Relaxed crystal structures

Al6C3N2 (R-3m), relaxed in r2SCAN:
{"group": "R-3m", "cell": {"a": 3.257, "c": 40.257}, "sites": [["Al", "6c", 0, 0, 0.0873], ["Al", "6c", 0, 0, 0.1893], ["Al", "6c", 0, 0, 0.3087], ["C", "3a", 0, 0, 0], ["C", "6c", 0, 0, 0.1349], ["N", "6c", 0, 0, 0.2636]]}

Al6C3N2 (R-3m), relaxed in r2SCAN:
{"group": "R-3m", "cell": {"a": 3.323, "c": 37.349}, "sites": [["Al", "6c", 0, 0, 0.086], ["Al", "6c", 0, 0, 0.1947], ["Al", "6c", 0, 0, 0.3067], ["C", "3a", 0, 0, 0], ["N", "6c", 0, 0, 0.1396], ["C", "6c", 0, 0, 0.2553]]}
